Relaxed structures from a DFT study of Ag on Zn's site at the I1 stacking fault on (0001) in ZnO (P63mc)

They can include metastable forms and reference structures, such as a clean host or a free molecule. Learned potentials proposed many of the starting structures, and made any amorphous part.

A guest at one site (AgO108Zn107, charge -1), relaxed in r2SCAN:
216
Lattice="9.7068 -5.6042 0 0 11.2085 0 -1.6178 0.934 23.4646" pbc="T T T"
Zn 8.084 -2.797 0
Zn 3.235 -0.042 0.03
Zn 9.699 0.001 0
Zn 1.581 2.823 0.03
Zn 4.89 2.823 0.03
Zn 8.094 2.808 0
Zn 6.478 5.605 0
Zn 1.62 8.399 0
Zn 4.851 8.399 0
O 8.082 -2.801 1.984
O 3.235 -0.049 2.037
O 6.475 -0.002 1.982
O 1.575 2.826 2.036
O 4.896 2.826 2.037
O 8.096 2.803 1.984
O -0.005 5.609 1.984
O 3.235 5.608 1.982
O 6.476 5.609 1.984
O 1.615 8.399 1.984
O 4.855 8.399 1.984
O -0.004 11.206 1.982
Zn 3.235 1.868 2.502
Zn 6.471 -3.736 2.604
Zn 4.867 -0.944 2.616
Zn 8.091 -0.936 2.601
Zn -0.015 1.861 2.616
Zn 6.486 1.861 2.616
Zn 1.616 4.686 2.616
Zn 4.855 4.687 2.616
Zn 8.086 4.668 2.601
Zn 0 7.472 2.604
Zn 3.235 7.475 2.601
Zn 1.604 10.264 2.616
O 3.235 1.868 4.536
O 6.471 -3.736 4.587
O 4.862 -0.94 4.598
O 8.091 -0.935 4.585
O -0.009 1.863 4.598
O 6.48 1.863 4.598
O 1.617 4.68 4.598
O 4.853 4.68 4.598
O 8.087 4.669 4.584
O 0 7.472 4.587
O 3.235 7.474 4.585
O 1.609 10.269 4.598
Zn 8.086 -2.8 5.209
Zn 3.235 0.013 5.173
Zn 6.475 -0.003 5.212
Zn 1.628 2.796 5.174
Zn 4.842 2.795 5.173
Zn 8.091 2.804 5.209
Zn -0.003 5.605 5.209
Zn 3.235 5.609 5.212
Zn 6.474 5.605 5.209
Zn 1.618 8.403 5.209
Zn 4.853 8.403 5.209
Zn -0.004 11.206 5.212
O 8.087 -2.801 7.188
O 3.235 0.002 7.164
O 6.472 -0.001 7.19
O 1.619 2.801 7.165
O 4.851 2.801 7.164
O 8.09 2.803 7.188
O -0.002 5.605 7.188
O 3.235 5.605 7.19
O 6.473 5.605 7.188
O 1.618 8.404 7.188
O 4.853 8.404 7.188
O -0.002 11.208 7.19
Zn 6.471 -3.736 7.811
Zn 1.623 -0.931 7.798
Zn 4.847 -0.932 7.799
Zn 8.089 -0.934 7.812
Zn 0.005 1.871 7.8
Zn 3.235 1.868 7.793
Zn 6.466 1.871 7.798
Zn 1.617 4.664 7.8
Zn 4.853 4.664 7.798
Zn 8.089 4.67 7.812
Zn 0 7.472 7.811
Zn 3.235 7.472 7.812
O 6.471 -3.736 9.785
O 1.619 -0.932 9.776
O 4.852 -0.934 9.776
O 8.09 -0.935 9.786
O 0.001 1.868 9.778
O 3.236 1.868 9.772
O 6.47 1.869 9.776
O 1.618 4.669 9.778
O 4.852 4.668 9.776
O 8.088 4.669 9.786
O 0 7.472 9.785
O 3.236 7.473 9.786
Zn 4.853 -2.8 10.413
Zn 8.09 -2.804 10.413
Zn 0.001 0 10.409
Zn 3.236 0.001 10.409
Zn 6.47 0 10.406
Zn 1.619 2.801 10.408
Zn 4.852 2.801 10.409
Zn 8.086 2.8 10.413
Zn 0.002 5.603 10.413
Zn 3.236 5.603 10.409
Zn 6.468 5.602 10.41
Zn 1.617 8.41 10.41
O 4.853 -2.801 12.389
O 8.088 -2.803 12.39
O 3.236 -0.001 12.386
O 6.473 -0.001 12.383
O 1.618 2.801 12.386
O 4.854 2.802 12.386
O 8.087 2.801 12.389
O 0 5.605 12.39
O 3.236 5.605 12.387
O 6.468 5.602 12.386
O 1.617 8.41 12.386
O -0.001 11.206 12.387
Zn 6.47 -1.867 13.027
Zn 1.617 0.932 13.021
Zn 4.856 0.932 13.02
Zn 8.086 0.934 13.027
Zn 0 3.736 13.022
Zn 3.237 3.737 13.021
Zn 6.472 3.736 13.027
Zn 1.618 6.542 13.02
Zn 4.854 6.54 13.027
Zn 8.085 6.535 13.02
Zn -0.001 9.338 13.027
Zn 3.235 9.339 13.027
O 6.466 -1.865 14.994
O 1.617 0.93 14.989
O 4.859 0.93 14.985
O 8.083 0.936 14.994
O -0.003 3.737 14.99
O 3.238 3.737 14.989
O 6.475 3.739 14.994
O 1.618 6.545 14.986
O 4.858 6.541 14.994
O 8.082 6.534 14.986
O 0 9.334 14.994
O 3.235 9.334 14.994
Zn 4.853 -2.802 15.647
Zn 8.084 -2.806 15.625
Zn 3.241 -0.003 15.626
Zn 6.471 -0.001 15.649
Zn 1.618 2.801 15.625
Zn 4.858 2.798 15.626
Zn 8.088 2.801 15.647
Zn 0 5.61 15.625
Zn 3.235 5.61 15.626
Zn 6.47 5.603 15.649
Zn 1.617 8.407 15.649
Zn -0.006 11.205 15.626
O 4.853 -2.802 17.612
O 8.075 -2.817 17.584
O 3.255 -0.005 17.584
O 6.479 -0.005 17.616
O 1.618 2.802 17.588
O 4.867 2.787 17.584
O 8.089 2.802 17.612
O 0.005 5.623 17.584
O 3.23 5.623 17.584
O 6.462 5.599 17.616
O 1.617 8.416 17.616
O -0.02 11.203 17.584
Zn 1.617 0.93 18.223
Zn -0.004 3.738 18.223
Zn 3.239 3.738 18.224
Zn 3.238 -1.858 18.26
Zn 6.479 -1.876 18.26
Zn 4.855 0.932 18.252
Zn 8.099 0.931 18.26
Zn 6.463 3.728 18.26
Zn 1.617 6.54 18.252
Zn 4.843 6.535 18.26
Zn 8.087 6.537 18.251
Zn -0.003 9.35 18.26
O 1.617 0.68 20.123
O -0.219 3.862 20.123
O 3.454 3.862 20.124
O 6.439 -1.865 20.229
O 4.863 0.928 20.228
O 8.07 0.96 20.229
O 6.503 3.739 20.229
O 1.617 6.549 20.227
O 8.079 6.532 20.227
O 4.872 6.564 20.229
O -0.014 9.31 20.229
O 3.248 9.31 20.229
Zn 6.459 5.597 20.85
Zn 4.853 -2.803 20.871
Zn 8.074 -2.806 20.853
Zn 3.246 -0.012 20.854
Zn 6.483 -0.007 20.85
Zn 4.868 2.798 20.854
Zn 8.089 2.802 20.871
Zn -0.005 5.618 20.853
Zn 3.239 5.618 20.854
Zn 1.617 8.42 20.85
Zn -0.011 11.197 20.854
Ag 1.617 2.8 21
O 8.076 -2.801 22.843
O 3.24 -0.012 22.844
O 6.467 0.002 22.84
O 4.866 2.804 22.844
O -0.008 5.614 22.843
O 3.243 5.614 22.844
O 6.475 5.606 22.84
O 1.618 8.402 22.84
O -0.005 11.197 22.844
O 4.853 -2.802 22.854
O 8.089 2.802 22.854
O 1.618 2.802 23.282
Zn -1.611 0.938 23.459
Zn 4.847 0.938 23.459
Zn 1.618 6.53 23.459

A guest at one site (AgO108Zn107, charge -1), relaxed in r2SCAN:
216
Lattice="9.7068 -5.6042 0 0 11.2085 0 -1.6178 0.934 23.4646" pbc="T T T"
Zn 6.471 0 0.013
Zn 3.235 5.604 0.013
Ag 0.002 0.002 0.139
O 4.857 -2.805 1.981
O 8.084 -2.791 1.985
O 3.248 -0.002 1.985
O 6.471 0 1.996
O 1.622 2.813 1.985
O 4.849 2.8 1.981
O 8.081 2.792 1.985
O 0 5.608 1.981
O 3.235 5.604 1.996
O 6.458 5.602 1.985
O 1.625 8.396 1.985
O -0.001 0 2.421
Zn 6.477 -3.74 2.6
Zn 1.653 -0.955 2.636
Zn 4.858 -0.94 2.606
Zn 8.091 -0.927 2.606
Zn -0.001 1.91 2.636
Zn 3.228 1.864 2.6
Zn 6.463 1.867 2.606
Zn 8.052 4.649 2.636
Zn 1.615 4.677 2.606
Zn 4.848 4.664 2.606
Zn -0.001 7.48 2.6
Zn 3.243 7.471 2.606
O 6.467 -3.734 4.588
O 1.66 -0.959 4.643
O 4.86 -0.936 4.59
O 8.087 -0.928 4.59
O 0 1.917 4.642
O 3.239 1.87 4.588
O 6.466 1.862 4.59
O 8.046 4.645 4.643
O 1.62 4.677 4.59
O 4.846 4.668 4.59
O 0 7.468 4.588
O 3.24 7.467 4.59
Zn 0 0 5.109
Zn 4.851 -2.801 5.207
Zn 8.075 -2.793 5.222
Zn 3.25 0.006 5.222
Zn 6.471 0 5.21
Zn 1.631 2.811 5.222
Zn 4.856 2.803 5.207
Zn 8.087 2.785 5.222
Zn 0 5.601 5.207
Zn 3.235 5.604 5.21
Zn 6.456 5.611 5.222
Zn 1.619 8.39 5.222
O 0 0 7.143
O 4.852 -2.802 7.19
O 8.08 -2.797 7.204
O 3.244 0.004 7.204
O 6.471 0 7.193
O 1.626 2.807 7.204
O 4.855 2.803 7.19
O 8.088 2.792 7.204
O 0 5.602 7.19
O 3.235 5.604 7.193
O 6.462 5.609 7.204
O 1.618 8.396 7.204
Zn 6.467 -3.734 7.818
Zn 1.607 -0.928 7.779
Zn 4.856 -0.937 7.815
Zn 8.089 -0.931 7.815
Zn 0 1.855 7.78
Zn 3.239 1.87 7.817
Zn 6.468 1.866 7.815
Zn 1.617 4.673 7.815
Zn 4.851 4.668 7.815
Zn 8.099 4.676 7.78
Zn 0 7.467 7.817
Zn 3.239 7.471 7.815
O 6.47 -3.736 9.796
O 1.616 -0.933 9.77
O 4.855 -0.937 9.793
O 8.09 -0.932 9.794
O 0 1.866 9.771
O 3.236 1.869 9.795
O 6.469 1.867 9.793
O 1.617 4.672 9.793
O 4.852 4.668 9.794
O 8.09 4.671 9.771
O 0 7.471 9.795
O 3.238 7.472 9.793
Zn 4.854 -2.803 10.42
Zn 8.094 -2.805 10.407
Zn 0 0 10.4
Zn 3.231 -0.004 10.405
Zn 6.471 -0.001 10.417
Zn 1.612 2.799 10.406
Zn 4.853 2.801 10.419
Zn 8.088 2.808 10.406
Zn 0 5.605 10.419
Zn 3.235 5.604 10.417
Zn 6.476 5.6 10.407
Zn 1.618 8.412 10.405
O 4.854 -2.803 12.4
O 8.091 -2.803 12.391
O 0 -0.001 12.384
O 3.234 -0.001 12.388
O 6.47 -0.001 12.397
O 1.615 2.801 12.39
O 4.852 2.801 12.398
O 8.088 2.804 12.39
O 0 5.605 12.398
O 3.235 5.604 12.397
O 6.472 5.602 12.391
O 1.618 8.408 12.388
Zn 8.09 -4.671 13.018
Zn 3.234 -1.868 13.022
Zn 6.474 -1.869 13.024
Zn 1.617 0.933 13.019
Zn 4.85 0.931 13.024
Zn 8.088 0.936 13.022
Zn 0 3.736 13.024
Zn 3.233 3.735 13.022
Zn 6.471 3.735 13.024
Zn 1.618 6.542 13.024
Zn 4.855 6.535 13.024
Zn 0 9.341 13.019
O 8.089 -4.671 14.991
O 3.233 -1.867 14.992
O 6.471 -1.867 14.996
O 1.619 0.933 14.992
O 4.852 0.933 14.995
O 8.089 0.932 14.992
O 0.001 3.737 14.996
O 3.236 3.737 14.992
O 6.47 3.734 14.996
O 1.618 6.539 14.995
O 4.852 6.537 14.996
O 0.001 9.339 14.992
Zn 4.85 -2.801 15.626
Zn 8.089 -2.802 15.628
Zn 0.001 -0.001 15.627
Zn 3.236 -0.002 15.634
Zn 6.471 0.002 15.633
Zn 1.62 2.802 15.627
Zn 4.851 2.8 15.633
Zn 8.09 2.799 15.627
Zn 0 5.607 15.633
Zn 3.233 5.602 15.633
Zn 6.471 5.603 15.628
Zn 1.619 8.406 15.634
O 4.847 -2.799 17.592
O 8.089 -2.799 17.596
O 0.003 -0.002 17.594
O 3.24 -0.004 17.6
O 6.471 0.006 17.6
O 1.624 2.805 17.592
O 4.847 2.799 17.6
O 8.089 2.795 17.592
O -0.001 5.61 17.6
O 3.23 5.601 17.6
O 6.469 5.603 17.596
O 1.623 8.404 17.6
Zn 8.089 -4.671 18.231
Zn 6.465 -1.866 18.231
Zn 1.622 0.937 18.232
Zn 0.005 3.739 18.231
Zn 6.471 3.73 18.231
Zn 4.848 6.541 18.231
Zn -0.001 9.335 18.232
Zn 3.235 -1.868 18.255
Zn 4.853 0.934 18.253
Zn 8.089 0.933 18.255
Zn 3.236 3.736 18.255
Zn 1.617 6.538 18.253
O 8.089 -4.67 20.194
O 3.227 -1.863 20.222
O 6.451 -1.863 20.189
O 1.631 0.948 20.19
O 4.853 0.934 20.218
O 8.089 0.924 20.222
O 0.019 3.741 20.19
O 3.244 3.741 20.222
O 6.476 3.717 20.19
O 1.617 6.538 20.218
O 4.839 6.553 20.19
O -0.006 9.321 20.19
Zn 8.088 -2.798 20.829
Zn 0.003 -0.002 20.83
Zn 6.467 5.602 20.83
Zn 4.851 -2.801 20.858
Zn 3.228 0.007 20.866
Zn 6.468 -0.01 20.866
Zn 1.619 2.803 20.858
Zn 4.863 2.805 20.866
Zn 8.088 2.8 20.858
Zn 0.002 5.594 20.866
Zn 3.243 5.612 20.866
Zn 1.607 8.409 20.866
O 8.089 -2.547 22.728
O 0.22 -0.127 22.73
O 6.252 5.478 22.73
O 4.843 -2.797 22.833
O 3.268 -0.003 22.835
O 6.458 0.03 22.835
O 1.627 2.808 22.834
O 4.834 2.776 22.835
O 8.089 2.791 22.834
O 0.013 5.634 22.835
O 3.203 5.601 22.835
O 1.637 8.38 22.835
Zn 3.224 -1.861 23.456
Zn 6.46 -1.857 23.46
Zn 1.632 0.937 23.46
Zn 0.01 3.747 23.46
Zn 3.247 3.743 23.456
Zn 6.467 3.722 23.46
Zn -1.618 6.525 23.456
Zn 4.839 6.542 23.46
Zn 0.004 9.326 23.46
